Relaxed surfaces of KF4U2S2 (I4/mmm)

Miller indices refer to the conventional cell with roughly a = 3.9 Å, c = 20.3 Å. A slab's termination, or an adsorbate's site, needn't be the most stable one. Unless it was free, the lattice is the bulk crystal's, which may come from another functional.

A (110) slab (16 F, 4 K, 8 S and 8 U atoms, net moment 20 μB), relaxed in r2SCAN:
36
Lattice="5.5168 0 0 -2.7584 10.3063 0 0 0 26.5929" pbc="T T F"
F 2.561 1.872 7.847
F -0.227 8.419 7.846
K -2.211 10.302 8.628
S 0.039 4.1 9.059
S 2.793 6.204 9.053
U 2.796 3.369 9.336
U 0.03 6.929 9.336
F 1.403 8.504 10.417
F 1.404 1.761 10.484
F 4.173 1.801 10.451
F -1.359 8.54 10.505
K 2.83 -0.001 11.844
U 0.051 3.166 11.893
S 2.79 4.211 11.946
U 2.805 7.143 11.888
S 0.029 6.095 11.95
F 1.398 1.769 13.276
F 4.154 1.764 13.32
F -1.302 8.537 13.317
F 1.459 8.542 13.273
S 0.067 4.211 14.643
S 2.823 6.095 14.647
K 0.025 0.001 14.748
U 2.808 3.164 14.705
U 0.045 7.14 14.699
F 1.455 1.766 16.088
F -1.308 8.546 16.109
F 1.44 8.506 16.142
F 4.209 1.803 16.176
U 0.066 3.377 17.257
U 2.816 6.937 17.257
S 2.82 4.102 17.54
S 0.057 6.206 17.534
K 2.307 0.004 17.965
F 0.323 1.887 18.747
F 3.052 8.434 18.746

A (110) slab (16 F, 4 K, 8 S and 8 U atoms, net moment 20 μB), relaxed in r2SCAN with the first 18 atoms held:
36
Lattice="5.5168 0 0 -2.7584 10.3063 0 0 0 25.2138" pbc="T T F"
K 2.79 0 10.538
U 0.032 3.213 10.538
S 2.79 4.195 10.538
S 0.032 6.111 10.538
U 2.79 7.093 10.538
F 1.427 1.808 11.917
F 4.186 1.782 11.917
F -1.331 8.498 11.917
F 1.427 8.524 11.917
K 0.064 0 13.296
U 2.822 3.213 13.296
S 0.064 4.195 13.296
S 2.822 6.111 13.296
U 0.064 7.093 13.296
F 1.459 1.782 14.676
F 4.218 1.808 14.676
F -1.299 8.524 14.676
F 1.459 8.498 14.676
S 0.016 4.028 7.539
S 2.774 6.279 7.539
K 0.003 0 7.791
U 2.771 3.494 8.002
U 0.013 6.812 8.002
F 1.395 1.76 9.035
F 4.102 1.765 8.998
F -1.364 8.546 9.035
F 1.344 8.541 8.998
S 2.857 4.273 15.856
S 0.099 6.033 15.856
U 0.059 3.157 16.108
U 2.817 7.149 16.108
K 2.775 0 16.762
F 4.329 2.032 17.347
F 1.571 8.274 17.347
F 1.363 2.146 17.387
F -1.395 8.161 17.387

A (101) slab (12 F, 3 K, 6 S and 6 U atoms, net moment 15 μB), relaxed in r2SCAN:
27
Lattice="3.9235 0 0 -1.9618 10.4871 0 0 0 26.3256" pbc="T T F"
F 0.003 3.954 6.913
U 1.967 4.03 8.153
F 1.969 1.859 8.25
S 1.967 6.615 8.472
K 0.004 0.135 9.032
F 0.004 9.113 9.434
S 0.006 3.987 10.093
U -0.004 7.152 10.457
F 1.963 8.365 10.964
F -0.003 1.431 11.511
U 1.99 2.818 12.072
S 1.959 5.656 12.309
F 0.001 8.037 12.819
K 1.962 9.77 13.163
F 1.961 1.016 13.506
S 0.002 3.397 14.016
U -0.028 6.235 14.254
F 1.965 7.622 14.815
F -0.001 0.688 15.361
U 1.965 1.901 15.869
S 1.956 5.066 16.232
F -0.004 10.427 16.892
K 1.958 8.918 17.294
S -0.005 2.438 17.853
F -0.007 7.193 18.075
U -0.006 5.022 18.173
F 1.958 5.099 19.412

A (001) slab (8 F, 2 K, 4 S and 4 U atoms, net moment 9.7 μB), relaxed in r2SCAN:
18
Lattice="5.5168 0 0 0.0639 5.5164 0 0 0 25.8663" pbc="T T F"
K 0 0 8.043
F 1.392 1.376 9.573
F 4.158 1.375 9.602
F 1.423 4.142 9.602
F 4.189 4.14 9.573
U 2.758 0 10.989
U 0.032 2.758 10.986
S 0 0 11.981
S 2.79 2.758 11.984
S 2.758 0 13.882
S 0.032 2.758 13.885
U 0 0 14.88
U 2.79 2.758 14.877
F 1.391 1.384 16.264
F 4.157 1.382 16.293
F 1.424 4.135 16.293
F 4.19 4.133 16.264
K 0.032 2.758 17.823

A (100) slab (24 F, 6 K, 12 S and 12 U atoms, net moment 30 μB), relaxed in r2SCAN:
54
Lattice="3.9235 0 0 0 20.6126 0 0 0 25.2558" pbc="T T F"
F 1.962 7.073 6.688
F 1.962 13.539 6.688
K 0 0 7.509
S 0 4.13 7.593
S 0 16.482 7.593
F 1.962 1.579 7.912
U 0 6.689 7.868
U 0 13.923 7.868
F 1.962 19.033 7.912
F 0 8.775 8.517
F 0 11.838 8.517
U 1.962 3.15 9.425
K 1.962 10.306 9.442
U 1.962 17.462 9.425
F 0 1.822 9.668
F 0 18.791 9.668
S 1.962 6.305 9.758
S 1.962 14.307 9.758
K 0 0 11.547
F 1.962 1.777 11.571
S 0 4.217 11.562
F 1.962 8.578 11.612
F 1.962 12.035 11.612
S 0 16.396 11.562
F 1.962 18.835 11.571
U 0 7.074 11.899
U 0 13.538 11.899
U 1.962 3.232 13.357
U 1.962 17.381 13.357
F 0 1.728 13.644
F 0 18.884 13.644
S 1.962 6.089 13.693
F 0 8.529 13.685
K 1.962 10.306 13.708
F 0 12.083 13.685
S 1.962 14.523 13.693
S 0 4.001 15.498
S 0 16.612 15.498
F 1.962 8.484 15.588
F 1.962 12.128 15.588
K 0 0 15.814
U 0 7.156 15.831
U 0 13.457 15.831
F 1.962 1.531 16.739
F 1.962 19.081 16.739
F 0 8.727 17.344
F 0 11.886 17.344
U 1.962 3.617 17.388
U 1.962 16.996 17.388
S 1.962 6.176 17.663
K 1.962 10.306 17.746
S 1.962 14.437 17.663
F 0 3.233 18.567
F 0 17.379 18.567
